Relaxed structures: amorphous SiO2/HfO2 with an oxide layer of 75% Sr and 25% P

Each slab has the added oxide between SiO2 below and HfO2 above. Learned potentials melted, quenched and relaxed it. DFT then relaxed only its middle, for up to 12 steps.

A slab (Hf24O107P2Si24Sr6), relaxed in r2SCAN:
163
Lattice="10.5 0 0 0 10.5 0 0 0 29" pbc="T T F"
O 0.8 4.905 5.113
O 2.121 7.28 5.097
O 3.674 9.359 5.402
O 4.831 1.484 5.507
O 0.813 2.128 5.459
O 10.127 7.461 5.468
O 3.021 3.514 5.574
Si 0.868 6.426 5.681
O 6.137 9.443 5.738
Si 1.425 3.586 5.862
O 0.05 10.174 5.871
Si 4.831 10.38 5.981
Si 3.241 7.932 6.069
O 5.405 4.219 6.247
Si 4.372 2.923 6.262
O 4.287 6.705 6.253
Si 9.913 8.779 6.422
O 6.742 6.724 6.49
Si 0.687 0.964 6.608
Si 6.857 8.357 6.734
O 8.355 8.876 6.652
Si 5.452 5.758 6.86
O 1.055 6.288 7.299
O 2.126 0.716 7.351
O 1.073 3.748 7.437
O 2.691 8.242 7.587
O 4.603 10.493 7.573
O 10.264 1.556 7.832
O 4.023 2.496 7.806
O 0.096 8.623 7.884
Si 3.498 0.993 8.203
Si 1.317 7.613 8.19
O 6.269 8.581 8.22
O 5.309 5.519 8.467
Si 0.381 2.865 8.591
O 9.87 3.931 9.35
Si 6.467 9.359 9.63
O 1.174 7.222 9.723
O 3.506 0.775 9.783
O 6.887 0.455 9.924
O 1.124 2.486 10.007
Si 5.219 5.564 10.102
O 7.826 8.645 10.192
O 3.769 6.259 10.393
O 5.018 9.172 10.357
Si 0.361 3.824 10.657
O 1.528 4.892 10.707
O 2.237 9.269 10.651
O 6.398 6.423 10.801
Si 3.672 9.997 10.777
O 5.154 4.155 10.981
Si 1.236 8.106 11.074
Si 7.332 0.977 11.422
Si 2.633 5.769 11.414
O 10.261 8.588 11.466
O 7.917 2.485 11.582
Si 8.664 8.813 11.553
O 10.072 3.841 12.024
O 8.495 10.406 11.993
O 1.934 7.067 12.145
O 3.746 10.311 12.336
O 6.113 0.83 12.421
Si 6.892 6.499 12.387
Si 4.556 3.807 12.488
O 7.773 5.102 12.528
O 3.963 2.317 12.565
Si 8.526 3.678 12.557
O 3.285 4.886 12.619
O 8.025 7.729 12.573
Si 4.635 0.924 13.123
O 5.7 6.86 13.374
O 5.475 3.996 13.783
O 8.821 3.14 14.037
Sr 9.755 0.799 14.212
O 0.651 9.12 14.354
Sr 3.429 6.494 14.511
O 4.787 0.587 14.635
O 3.109 8.774 15.125
Sr 5.925 8.818 15.124
P 1.751 9.435 15.405
O 7.946 10.244 15.384
O 1.825 0.483 15.498
O 1.016 3.539 15.831
Hf 5.68 3.942 15.817
O 3.526 3.479 15.947
Hf 9.379 3.95 15.901
O 7.518 4.718 15.902
Sr 9.434 8.15 15.916
O 4.77 5.809 16.303
O 10.19 5.829 16.274
O 7.31 7.353 16.442
O 9.166 2 16.496
O 6.154 2.14 16.537
P 2.235 3.735 16.717
O 1.226 8.932 16.787
Sr 4.012 0.924 16.885
Hf 7.562 0.724 17.08
O 2.24 5.149 17.412
Sr 0.434 0.731 17.557
Hf 7.448 5.936 17.684
O 5.953 9.936 17.652
O 2.187 2.721 17.86
O 9.163 4.331 17.94
O 5.875 4.397 17.944
O 9.02 9.843 17.896
Hf 0.239 5.821 18.31
Hf 4.306 5.871 18.302
O 3.66 7.733 18.538
O 8.977 6.912 18.624
O 2.404 0.29 18.765
O 6.042 6.867 18.873
O 7.586 1.981 19.03
O 0.846 7.481 19.15
Hf 5.722 8.818 19.322
O 4.343 1.999 19.388
Hf 5.933 3.163 19.539
Hf 9.359 8.71 19.497
Hf 2.292 8.906 19.466
O 0.346 2.008 19.614
Hf 9.21 3.156 19.594
Hf 2.38 2.008 19.811
O 0.312 4.665 19.931
O 4.184 4.685 19.929
O 7.511 9.441 20.026
O 7.559 4.447 20.061
O 4.124 9.683 20.122
O 0.458 9.794 20.063
O 2.291 3.303 21.632
O 5.788 3.305 21.634
O 9.29 3.299 21.636
O 9.289 8.549 21.646
O 2.29 8.551 21.648
O 5.788 8.553 21.648
O 2.29 0.577 21.835
O 5.793 0.578 21.837
O 9.291 0.572 21.84
O 2.29 5.829 21.833
O 5.795 5.829 21.837
O 9.292 5.827 21.833
Hf 0.541 4.715 22.118
Hf 4.041 4.717 22.118
Hf 7.543 4.715 22.121
Hf 0.542 9.963 22.131
Hf 4.041 9.964 22.131
Hf 7.54 9.963 22.133
Hf 9.292 2.049 23.22
Hf 2.292 2.054 23.217
Hf 5.791 2.053 23.218
Hf 2.291 7.296 23.227
Hf 5.793 7.298 23.229
Hf 9.293 7.295 23.227
O 0.541 0.905 23.65
O 4.041 0.906 23.648
O 0.544 3.344 23.588
O 4.037 3.345 23.589
O 7.537 3.342 23.59
O 0.54 6.149 23.649
O 4.041 6.15 23.647
O 0.541 8.591 23.603
O 4.04 8.591 23.603
O 7.536 8.589 23.605
O 7.541 0.904 23.653
O 7.546 6.149 23.651

A slab (Hf24O107P2Si24Sr6), relaxed in r2SCAN:
163
Lattice="10.5 0 0 0 10.5 0 0 0 29" pbc="T T F"
O 8.537 1.519 5.087
O 7.627 9.33 5.123
O 7.318 6.586 5.189
O 9.685 7.836 5.319
O 0.241 3.421 5.429
O 8.149 4.062 5.362
O 1.026 5.926 5.593
Si 9.214 2.897 5.746
O 5.529 4.662 5.734
Si 7.677 0.293 5.817
Si 8.112 7.9 5.753
Si 7.079 5.138 5.923
O 2.837 4.144 5.981
Si 1.261 4.443 6.231
Si 0.442 7.311 6.171
O 6.146 0.677 6.251
O 1.574 8.473 6.437
Si 4.309 4.074 6.659
O 4.557 2.524 6.972
O 8.451 0.153 7.235
O 9.367 2.627 7.344
O 7.882 7.853 7.374
O 7.405 5.312 7.515
Si 5.653 1.527 7.57
O 10.353 6.924 7.622
O 3.285 7.091 7.735
Si 2.449 8.462 7.821
O 0.984 4.418 7.85
Si 8.473 1.536 8.104
O 4.376 4.827 8.094
O 7.002 2.208 8.173
O 3.362 9.729 8.169
Si 7.291 6.694 8.363
O 5.745 7.101 8.511
O 2.216 1.861 8.666
Si 4.351 6.326 8.67
O 4.881 0.974 8.899
Si 3.276 0.604 9.117
Si 1.641 3.38 9.112
Si 10.493 7.623 9.085
O 1.488 8.292 9.148
O 9.596 8.941 9.351
O 8.798 0.957 9.583
O 8.04 6.716 9.743
O 0.364 3.394 10.113
O 2.86 3.837 10.175
O 3.869 6.515 10.191
O 10.403 6.559 10.297
Si 8.839 9.994 10.286
O 5.798 4.823 10.539
O 3.11 0.184 10.644
O 8.21 4.468 10.594
O 7.416 9.329 10.785
Si 8.97 5.981 10.975
O 6.691 2.544 11.199
P 6.927 4.005 11.347
Si 4.931 5.987 11.299
O 9.756 10.252 11.605
Sr 5.433 0.628 11.704
Si 0.193 3.69 11.706
O 5.818 7.245 11.731
Si 3.071 3.908 11.809
Si 7.169 8.161 12.01
Sr 1.703 9.194 11.966
O 9.872 5.033 12.126
O 8.442 7.113 12.128
O 10.176 2.324 12.332
O 3.973 5.179 12.327
O 1.601 4.061 12.435
O 3.762 2.613 12.518
O 6.895 4.574 12.743
Si 9.911 0.827 12.864
O 6.811 9.046 13.259
O 0.618 0.137 13.629
O 8.482 1.04 13.61
O 1.796 7.385 13.803
O 3.981 0.491 13.939
Si 3.758 2.081 14.122
Sr 10.216 5.917 14.379
O 4.242 6.943 14.442
Sr 5.945 5.182 14.844
O 2.365 2.425 14.892
O 4.943 2.887 14.916
P 2.784 6.902 14.888
Sr 5.27 9.257 15.013
Si 8.049 1.344 15.136
O 6.57 0.762 15.444
O 2.319 5.509 15.411
O 7.813 2.894 15.674
O 8.182 5.82 15.729
Sr 1.349 0.032 15.902
O 10.408 4.098 16.007
O 9.138 0.584 16.076
O 2.679 7.941 16.058
Hf 1.736 3.587 16.408
Hf 5.91 2.308 16.715
Hf 8.622 4.494 17.076
O 1.03 1.99 17.316
O 4.025 2.377 17.394
O 5.126 9.214 17.44
O 6.488 4.111 17.513
O 4.587 6.214 17.5
O 10.267 6.116 17.681
O 10.261 9.37 17.765
Hf 8.734 0.547 18.036
Hf 3.609 7.964 17.957
O 2.549 9.731 17.985
O 6.751 0.999 18.134
O 9.066 2.567 18.169
Hf 9.018 7.649 18.214
O 7.686 6.167 18.509
O 1.896 4.1 18.582
O 7.792 9.219 18.699
Hf 5.754 5.615 18.916
Hf 0.355 2.535 19.179
O 2.067 7.537 19.235
Hf 5.903 9.754 19.151
Hf 3.567 2.36 19.281
Hf 0.914 5.847 19.313
Hf 1.13 9.647 19.289
O 1.961 1.196 19.592
O 4.963 7.814 19.638
O 9.989 0.642 19.699
O 4.586 4.16 19.746
O 4.667 0.769 19.773
O 10.107 4.349 19.821
O 10.062 7.646 19.82
O 0.779 2.495 21.422
O 6.026 2.499 21.401
O 0.777 5.999 21.425
O 6.024 6.004 21.404
O 0.778 9.501 21.423
O 6.024 9.51 21.4
O 3.497 2.502 21.605
O 8.751 2.496 21.609
O 3.495 6.003 21.601
O 8.752 6 21.612
O 3.495 9.503 21.603
O 8.751 9.499 21.607
Hf 9.869 0.748 21.904
Hf 4.614 0.753 21.884
Hf 9.866 4.248 21.907
Hf 4.613 4.253 21.885
Hf 4.612 7.754 21.883
Hf 9.867 7.751 21.906
Hf 2.033 2.499 23.004
Hf 7.274 2.498 22.99
Hf 2.034 6 23.004
Hf 7.275 6.001 22.991
Hf 2.034 9.501 23.005
Hf 7.275 9.501 22.989
O 3.183 0.749 23.421
O 8.424 0.747 23.423
O 0.738 0.752 23.381
O 5.982 0.757 23.361
O 0.737 4.25 23.381
O 8.421 4.247 23.422
O 3.181 4.252 23.419
O 5.981 4.255 23.358
O 0.738 7.752 23.381
O 3.182 7.75 23.42
O 5.982 7.76 23.354
O 8.422 7.751 23.424

A slab (Hf24O107P2Si24Sr6), relaxed in r2SCAN:
163
Lattice="10.5 0 0 0 10.5 0 0 0 29" pbc="T T F"
O 0.289 7.352 5.044
O 8.168 8.371 5.043
O 7.539 0.433 5.203
O 2.95 8.216 5.249
O 5.524 9.154 5.174
O 8.546 5.795 5.252
O 7.878 3.098 5.578
Si 9.219 7.242 5.577
Si 7.068 9.426 5.645
O 3.415 0.221 5.905
O 10.325 4.081 5.949
Si 4.06 9.236 5.904
O 9.895 1.526 5.972
Si 1.636 7.568 5.971
Si 8.265 1.59 6.08
O 1.94 2.366 6.098
Si 8.732 4.411 6.071
Si 0.412 2.685 6.514
O 2.099 6.208 6.744
Si 2.875 1.327 6.949
O 9.375 7.399 7.195
O 1.203 8.597 7.161
O 7.112 9.356 7.277
O 4.313 8.902 7.455
O 4.19 2.051 7.595
O 8.316 4.594 7.615
O 7.849 1.303 7.659
O 9.588 9.929 7.908
Si 10.303 8.498 7.958
O 1.874 0.763 8.139
O 0.317 2.795 8.143
O 5.764 4.244 8.144
O 3.12 4.274 8.169
Si 2.657 5.803 8.218
Si 8.041 10.284 8.244
Si 4.426 3.384 8.497
O 3.954 6.67 8.674
Si 7.256 4.44 8.808
Si 4.116 8.288 8.928
Si 0.942 1.562 9.163
O 1.551 6.092 9.413
O 10.239 7.997 9.443
O 2.812 9.036 9.581
O 7.502 5.781 9.687
O 7.604 3.202 9.833
O 7.516 10.153 9.757
O 5.376 8.589 9.89
O 0.52 0.128 9.985
O 4.565 3.041 10.06
O 1.686 2.325 10.399
Si 0.54 6.948 10.365
Si 1.657 9.547 10.591
Si 6.179 9.79 10.64
O 5.161 0.569 10.665
O 9.933 5.972 11.007
Si 8.286 5.957 11.11
Si 4.955 2.051 11.265
O 1.197 8.139 11.322
Si 7.718 3.159 11.463
O 7.777 7.307 11.734
O 2.227 0.016 11.794
Si 2.129 1.664 11.827
O 9.028 2.335 11.962
O 6.324 2.493 12.022
O 7.857 4.672 12
O 3.632 2.131 12.245
O 6.586 9.503 12.168
O 1.042 2.042 12.968
Si 7.512 8.325 12.972
Si 9.924 2.451 13.349
O 8.849 9.033 13.476
Sr 0.569 9.799 13.839
O 9.88 3.816 14.14
O 6.681 7.766 14.198
O 1.27 7.577 14.272
O 9.448 1.382 14.455
Sr 7.162 0.265 14.711
O 2.872 5.715 15.043
Sr 2.634 3.363 15.316
P 2.112 7.012 15.416
O 5.106 4.063 15.484
O 4.734 1.594 15.611
Sr 5.297 6.595 15.761
Sr 9.403 7.725 15.813
O 7.077 2.418 15.904
O 3.191 7.998 15.918
P 5.587 2.761 16.14
Hf 9.327 3.048 16.065
O 0.609 9.8 16.121
O 8.156 9.673 16.41
O 8.311 4.633 16.532
O 1.021 6.634 16.494
O 0.576 3.83 16.579
Sr 4.007 9.856 17.558
O 9.567 1.598 17.698
O 5.254 3.03 17.673
O 6.179 8.328 17.736
O 2.312 1.132 17.87
Hf 0.604 10.462 17.883
O 6.057 0.612 18.082
Hf 0.836 5.238 18.051
O 9.386 6.513 18.069
O 5.969 5.695 18.192
O 2.801 6.164 18.189
Hf 7.541 9.816 18.224
Hf 7.95 4.981 18.454
O 2.254 3.812 18.676
Hf 4.181 4.71 18.717
O 1.753 9.014 18.778
O 9.607 9.353 18.762
O 9.842 4.089 19.038
O 7.462 3.269 19.357
Hf 5.903 1.912 19.572
Hf 2.586 2.035 19.631
Hf 9.314 2.229 19.629
Hf 5.942 7.406 19.553
O 4.316 8.533 19.627
Hf 2.61 7.536 19.68
Hf 9.379 7.619 19.736
O 7.552 8.581 19.909
O 0.664 1.239 20.035
O 4.353 3.286 20.021
O 0.728 6.431 20.01
O 4.166 0.816 20.102
O 7.766 0.871 20.078
O 7.806 6.136 20.146
O 4.301 6.046 20.21
O 2.479 2.079 21.792
O 5.976 2.076 21.79
O 9.479 2.074 21.79
O 2.472 7.327 21.786
O 5.978 7.324 21.788
O 9.481 7.324 21.788
O 2.477 4.801 21.981
O 5.979 4.799 21.982
O 9.478 4.796 21.977
O 5.978 10.049 21.98
O 9.478 10.048 21.979
O 2.479 10.053 21.983
Hf 0.729 0.669 22.273
Hf 4.229 0.669 22.274
Hf 7.729 0.666 22.272
Hf 0.727 5.918 22.27
Hf 4.228 5.916 22.269
Hf 7.73 5.916 22.27
Hf 2.478 3.333 23.374
Hf 5.978 3.331 23.373
Hf 9.478 3.332 23.372
Hf 2.476 8.581 23.37
Hf 5.978 8.582 23.37
Hf 9.478 8.581 23.371
O 0.728 2.041 23.745
O 4.229 2.042 23.747
O 7.728 2.04 23.742
O 0.728 7.29 23.744
O 4.224 7.291 23.737
O 7.73 7.29 23.74
O 0.726 4.483 23.799
O 4.227 4.483 23.799
O 7.729 4.482 23.8
O 0.727 9.732 23.8
O 4.228 9.731 23.799
O 7.727 9.731 23.799

A slab (Hf24O107P2Si24Sr6), relaxed in r2SCAN:
163
Lattice="10.5 0 0 0 10.5 0 0 0 30" pbc="T T F"
O 8.62 4.161 5.414
O 5.714 4.137 5.606
O 0.747 5.16 5.572
O 2.702 7.331 5.699
O 5.277 7.773 5.885
O 3.892 2.138 6.034
O 7.341 6.293 6.023
Si 7.195 4.681 6.084
Si 10.064 4.243 6.233
O 3.81 9.864 6.211
O 3.202 4.806 6.322
Si 2.022 5.938 6.288
Si 4.367 3.67 6.456
Si 3.845 8.242 6.453
O 0.061 2.708 6.582
Si 6.628 7.547 6.739
O 7.486 8.92 6.671
O 9.301 0.423 6.852
Si 3.911 0.792 6.992
Si 8.727 9.537 7.503
O 7.202 4.192 7.622
O 9.757 8.275 7.585
Si 9.943 1.676 7.707
O 9.688 4.899 7.684
O 1.394 6.51 7.671
O 2.667 0.768 8.002
O 5.21 1.019 7.987
O 4.679 3.568 8.046
O 3.847 7.892 8.057
O 6.277 7.185 8.306
Si 0.535 7.675 8.391
Si 8.517 4.153 8.541
O 1.433 8.998 8.635
O 8.979 2.593 8.658
O 0.371 0.977 8.838
Si 1.675 0.043 9.039
Si 5.148 2.332 8.974
O 8.257 10.079 8.953
Si 4.896 7.31 9.164
O 6.569 2.573 9.698
O 8.277 5.02 9.831
O 4.229 5.974 9.848
O 10.492 7.112 9.803
O 4.063 2.243 10.16
O 5.097 8.35 10.386
O 2.294 0.094 10.511
Si 8.448 9.956 10.609
O 9.996 10.033 11.148
Si 7.05 2.258 11.207
O 1.829 5.828 11.172
O 7.689 0.768 11.299
Si 3.449 5.733 11.273
Si 0.419 6.621 11.264
O 7.927 8.566 11.258
Si 8.326 4.98 11.431
Si 4.188 2.685 11.714
O 8.111 3.376 11.737
O 9.852 5.482 11.831
O 3.821 4.261 11.867
O 7.256 6.075 11.907
Si 2.757 0.17 12.045
Si 4.74 8.303 11.981
O 5.729 2.37 12.161
O 3.844 6.968 12.241
O 0.425 7.856 12.328
O 3.997 9.687 12.326
O 3.157 1.696 12.485
Si 7.491 7.594 12.552
Si 0.045 9.48 12.617
O 6.026 8.195 12.919
O 1.531 10.155 12.951
O 8.45 7.476 13.784
O 9.711 9.969 13.867
O 7.806 4.187 14.295
Sr 8.122 1.417 14.365
Sr 10.144 5.764 14.371
O 5.427 1.368 15.21
O 7.139 10.087 15.52
P 7.793 4.242 15.824
Sr 1.373 9.849 15.819
O 1.271 4.737 15.881
O 0.528 7.507 15.906
P 5.832 0.164 16.047
O 4.769 9.539 16.097
O 3.675 6.399 16.249
Sr 8.541 8.243 16.162
O 8.382 2.868 16.276
O 8.771 5.359 16.297
O 6.427 4.463 16.516
Sr 4.269 3.083 16.599
Hf 1.792 6.327 16.843
O 9.948 10.389 17.115
O 2.725 1.077 17.231
O 6.515 7.128 17.311
Hf 4.619 7.794 17.255
O 6.059 0.684 17.51
Sr 10.19 3.71 17.603
O 2.642 8.553 17.747
O 1.303 5.323 18.568
Hf 6.373 5.529 18.578
O 5.016 3.97 18.739
Hf 3.084 10.412 18.698
Hf 9.782 0.184 18.985
O 8.119 4.584 18.958
O 4.544 6.633 18.991
O 4.876 9.209 18.952
O 8.063 9.562 19.111
O 9.424 2.06 19.366
O 1.205 10.211 19.383
Hf 6.256 0.216 19.486
O 4.353 1.228 19.747
O 6.768 6.962 20.193
O 10.179 7.204 20.231
O 6.768 1.915 20.331
Hf 4.838 3.093 20.479
Hf 8.296 3.367 20.481
Hf 1.385 5.293 20.488
Hf 4.672 7.91 20.539
Hf 8.326 8.113 20.588
Hf 1.216 8.541 20.623
O 2.501 6.955 20.677
O 3.13 9.385 20.948
O 3.02 4.182 20.953
O 6.437 4.305 21.046
O 10.072 4.382 21.027
O 9.894 9.611 21.039
O 6.398 9.397 21.07
O 1.248 3.022 22.672
O 4.746 3.028 22.669
O 8.254 3.022 22.672
O 1.251 8.271 22.68
O 4.75 8.276 22.677
O 8.259 8.271 22.68
O 1.246 0.299 22.875
O 4.748 0.301 22.869
O 8.251 0.298 22.874
O 1.249 5.55 22.873
O 4.75 5.554 22.865
O 8.251 5.551 22.869
Hf 3 4.44 23.153
Hf 6.499 4.441 23.153
Hf 10 4.437 23.157
Hf 2.997 9.688 23.162
Hf 6.498 9.689 23.161
Hf 10 9.686 23.166
Hf 1.247 1.777 24.26
Hf 4.747 1.777 24.254
Hf 8.249 1.775 24.258
Hf 1.25 7.023 24.264
Hf 4.752 7.024 24.259
Hf 8.253 7.022 24.263
O 2.997 3.072 24.628
O 6.496 3.071 24.624
O 9.998 3.071 24.633
O 2.999 8.32 24.636
O 6.501 8.32 24.633
O 10.003 8.318 24.642
O 2.998 0.631 24.684
O 6.496 0.631 24.682
O 9.997 0.629 24.688
O 3.004 5.877 24.681
O 6.5 5.878 24.68
O 9.999 5.876 24.685

A slab (Hf24O107P2Si24Sr6), relaxed in r2SCAN:
163
Lattice="10.5 0 0 0 10.5 0 0 0 29" pbc="T T F"
O 6.755 5.609 5.16
O 3.919 6.022 5.15
O 9.316 6.219 5.168
O 10.026 8.776 5.166
O 8.464 3.611 5.334
O 1.366 6.71 5.333
O 8.96 0.891 5.549
Si 8.218 5.173 5.733
Si 10.4 7.28 5.734
O 2.693 2.35 5.847
Si 5.292 5.45 5.833
O 5.055 3.831 5.901
O 0.951 0.298 6.014
Si 9.948 10.167 6.017
Si 2.692 6.386 6.184
Si 8.991 2.382 6.253
O 4.995 1.237 6.541
Si 4.161 2.634 6.519
O 0.071 2.704 6.526
Si 1.38 1.749 6.612
O 3.12 7.67 7.078
O 5.401 6.365 7.2
O 5.299 9.043 7.153
O 2.547 5.173 7.278
O 8.339 5.241 7.352
O 10.437 7.407 7.365
O 9.418 9.768 7.515
O 8.08 2.36 7.607
Si 5.199 0.071 7.668
Si 4.609 7.704 7.736
O 3.86 3.095 8.041
O 1.715 1.569 8.176
O 6.625 0.3 8.375
Si 9.597 8.398 8.365
O 3.906 0.121 8.646
Si 3.162 4.442 8.605
O 8.208 7.57 8.634
Si 8.342 5.941 8.793
Si 7.423 1.62 8.886
O 4.457 7.776 9.344
Si 2.826 1.122 9.351
O 6.585 2.873 9.493
O 4.227 5.252 9.5
O 1.851 4.258 9.559
O 9.55 5.202 9.575
O 6.986 5.527 9.665
O 10.45 8.546 9.698
O 8.276 1.033 10.099
O 3.587 2.219 10.338
O 2.118 0.165 10.438
Si 4.03 6.619 10.418
Si 6.742 4.131 10.491
O 10.107 2.663 10.72
Si 9.643 4.207 10.867
O 2.423 6.48 10.869
Si 1.827 4.961 11.03
Si 9.306 1.338 11.329
Si 10.284 8.844 11.299
O 10.145 10.468 11.359
O 5.492 3.912 11.494
O 8.099 4.117 11.457
Si 4.056 3.093 11.639
O 0.348 4.927 11.711
O 4.845 6.813 11.74
O 2.86 4.151 11.964
O 9.187 7.965 11.96
Sr 6.884 8.078 11.999
Si 1.978 10.285 11.991
O 1.262 8.812 12.081
O 6.133 10.388 12.487
O 3.426 9.967 12.749
O 8.77 1.586 12.795
O 4.291 2.197 12.929
O 1.479 0.986 12.961
Si 4.952 9.953 13.424
Sr 3.097 7.235 13.623
Sr 6.695 2.128 13.727
O 5.146 8.504 14.105
Hf 2.914 1.376 14.3
O 4.126 5.112 14.499
O 4.73 0.41 14.764
O 1.679 5.505 14.898
Sr 9.875 0.583 14.992
O 2.578 3.174 15.16
O 9.44 8.711 15.236
P 2.937 4.72 15.308
Sr 9.77 5.078 15.479
O 1.962 0.398 15.647
O 8.201 2.571 15.634
O 7.816 6.738 15.615
O 7.077 9.236 15.757
O 3.122 8.455 15.921
P 8.209 8.217 15.953
Hf 4.955 9.17 16.223
O 3.151 4.886 16.833
O 6.283 1.149 17.427
Hf 7.398 2.822 17.43
O 5.61 7.635 17.419
Hf 1.927 9.482 17.351
O 0.356 0.482 17.467
Sr 1.924 2.483 17.513
O 8.555 4.651 17.482
O 0.67 7.793 17.504
O 8.431 8 17.501
O 6.054 4.428 17.551
O 0.653 4.647 17.553
O 3.862 10.385 17.628
Hf 7.303 6.198 17.887
Hf 2.006 6.253 18.062
O 2.942 8.092 18.541
O 8.88 2.462 18.729
O 3.809 2.555 18.847
Hf 5.114 0.925 18.997
Hf 9.94 4.381 19.113
Hf 9.982 0.784 19.233
Hf 4.837 4.215 19.166
O 3.597 5.811 19.244
Hf 4.732 7.73 19.247
Hf 9.874 8.057 19.165
O 8.796 6.262 19.315
O 8.824 9.719 19.383
O 0.72 2.661 19.635
O 6.23 2.659 19.638
O 6.128 6.139 19.597
O 5.684 9.546 19.61
O 0.921 9.615 19.57
O 0.833 6.098 19.66
O 4.93 0.86 21.286
O 10.181 0.866 21.284
O 4.934 4.361 21.286
O 10.184 4.367 21.285
O 4.936 7.866 21.289
O 10.188 7.859 21.287
O 2.205 0.86 21.479
O 7.455 0.862 21.483
O 2.209 4.361 21.481
O 7.459 4.362 21.48
O 2.214 7.86 21.48
O 7.461 7.859 21.482
Hf 1.091 2.611 21.767
Hf 6.341 2.612 21.77
Hf 1.093 6.112 21.77
Hf 6.345 6.111 21.77
Hf 1.094 9.609 21.766
Hf 6.342 9.61 21.771
Hf 3.676 0.859 22.869
Hf 8.926 0.861 22.868
Hf 3.677 4.358 22.87
Hf 8.928 4.361 22.869
Hf 3.68 7.86 22.871
Hf 8.93 7.86 22.87
O 4.968 2.61 23.238
O 10.218 2.613 23.236
O 4.971 6.108 23.239
O 10.222 6.111 23.242
O 4.971 9.612 23.244
O 10.22 9.613 23.234
O 2.527 2.608 23.296
O 7.778 2.613 23.297
O 2.53 6.111 23.3
O 7.781 6.11 23.299
O 2.529 9.609 23.296
O 7.78 9.609 23.297

A slab (Hf24O107P2Si24Sr6), relaxed in r2SCAN:
163
Lattice="10.5 0 0 0 10.5 0 0 0 29" pbc="T T F"
O 10.09 9.16 5.005
O 9.346 1.275 5.089
O 10.116 6.56 5.074
O 9.196 4.045 5.221
O 2.081 8.043 5.314
Si 0.441 7.893 5.586
O 7.469 5.895 5.755
Si 9.2 10.285 5.781
Si 9.087 5.543 5.866
O 4.703 9.292 5.905
O 7.614 9.796 5.877
Si 9.341 2.633 6.01
O 5.853 1.203 6.071
O 4.55 5.86 6.062
Si 3.198 8.731 6.387
Si 6.062 10.117 6.416
O 5.995 3.833 6.532
Si 6.083 5.442 6.528
O 0.166 2.857 6.912
Si 6.465 2.39 7.014
O 8.076 2.392 6.99
O 2.293 9.936 6.981
O 0.282 7.858 7.228
O 10.027 10.475 7.186
O 1.754 5.787 7.329
Si 3.392 6.002 7.263
O 9.614 5.577 7.443
O 3.493 7.612 7.539
Si 1.002 10.329 7.88
O 6.267 6.156 7.971
Si 0.398 6.431 8.038
O 6.15 9.936 8.033
O 3.85 4.76 8.232
O 1.461 1.271 8.462
O 6.029 2.026 8.532
Si 0.568 2.601 8.454
O 1.395 3.85 9.045
Si 6.277 0.561 9.196
O 0.918 9.402 9.2
O 9.781 2.267 9.387
Si 2.944 4.191 9.487
Si 6.283 6.136 9.605
O 0.388 6.796 9.612
O 7.714 0.65 9.912
O 3.712 2.854 9.916
O 6.645 4.599 10.11
O 4.887 6.781 10.12
O 5.013 0.452 10.231
O 7.527 6.996 10.202
Si 1.126 8.187 10.222
O 2.646 7.843 10.537
Si 8.912 1.555 10.565
O 2.655 5.309 10.623
Si 4.511 1.872 10.887
O 8.347 2.904 11.321
Si 3.728 6.451 11.304
Si 6.911 3.688 11.427
Sr 0.169 4.791 11.5
O 9.642 0.561 11.613
O 5.812 2.51 11.565
O 1.143 2.691 11.596
O 0.45 8.715 11.61
Si 7.897 7.293 11.777
O 8.267 8.878 11.815
O 4.702 5.202 11.969
O 3.545 1.428 12.094
Si 9.665 9.559 12.292
O 9.133 6.446 12.353
Sr 3.018 9.434 12.445
Si 2.05 1.974 12.639
O 6.535 7.049 12.667
O 3.471 7.178 12.761
O 6.935 4.454 12.851
Si 5.789 5.651 13.091
O 1.622 0.637 13.377
O 2.589 3.143 13.743
O 9.837 9.403 13.875
O 1.124 5.211 14.086
O 5.107 5.494 14.512
Sr 9.842 6.956 14.643
P 1.556 3.891 14.732
O 0.469 2.912 15.021
Sr 4.756 3.201 14.975
O 7.609 6.326 15.249
Sr 3.379 6.782 15.336
Sr 0.524 0.43 15.38
O 2.548 4.211 15.893
O 2.407 9.048 15.867
O 6.688 4.007 16.055
P 7.684 5.179 16.196
O 9.148 4.706 16.297
O 4.378 2.705 17.612
O 4.465 7.936 17.636
O 7.304 5.582 17.68
O 0.51 7.896 17.674
O 0.919 2.65 17.752
O 4.298 5.219 17.815
Hf 2.619 9.184 17.798
O 0.746 10.428 17.811
O 4.376 10.441 17.779
O 7.842 0.058 17.856
O 0.92 5.183 17.891
O 7.838 8.076 17.856
O 7.895 2.984 18.06
Hf 9.798 3.835 18.122
Hf 2.609 3.938 18.109
Hf 6.01 3.881 18.2
Hf 6.08 9.19 18.217
Hf 9.53 9.155 18.322
Hf 0.914 1.285 19.342
Hf 4.31 1.286 19.303
Hf 0.794 6.613 19.288
Hf 4.298 6.597 19.291
O 2.541 7.698 19.278
Hf 7.873 1.411 19.366
Hf 7.778 6.658 19.395
O 2.65 2.484 19.549
O 6.019 2.417 19.599
O 9.706 2.419 19.619
O 9.459 5.201 19.639
O 6.037 7.749 19.643
O 2.591 10.442 19.729
O 2.609 5.204 19.793
O 6.08 5.187 19.803
O 9.535 7.737 19.756
O 6.062 10.419 19.804
O 9.587 10.45 19.847
O 0.816 1.09 21.463
O 4.328 1.085 21.468
O 7.828 1.089 21.465
O 0.811 6.338 21.46
O 4.327 6.335 21.462
O 7.816 6.34 21.463
O 0.822 9.064 21.65
O 0.817 3.814 21.654
O 4.32 3.809 21.652
O 7.817 3.813 21.656
O 4.325 9.062 21.655
O 7.823 9.063 21.66
Hf 2.568 4.928 21.941
Hf 6.069 4.932 21.946
Hf 9.566 4.932 21.944
Hf 2.573 10.18 21.947
Hf 6.076 10.18 21.949
Hf 9.573 10.184 21.947
Hf 0.817 2.347 23.045
Hf 4.321 2.347 23.047
Hf 7.82 2.347 23.046
Hf 0.819 7.598 23.04
Hf 4.322 7.594 23.044
Hf 7.822 7.595 23.048
O 2.57 1.056 23.414
O 6.077 1.056 23.418
O 9.573 1.056 23.421
O 2.569 6.305 23.406
O 6.071 6.305 23.419
O 9.566 6.306 23.416
O 2.569 3.496 23.471
O 6.066 3.498 23.475
O 9.568 3.499 23.473
O 2.57 8.745 23.472
O 6.07 8.746 23.477
O 9.575 8.748 23.473
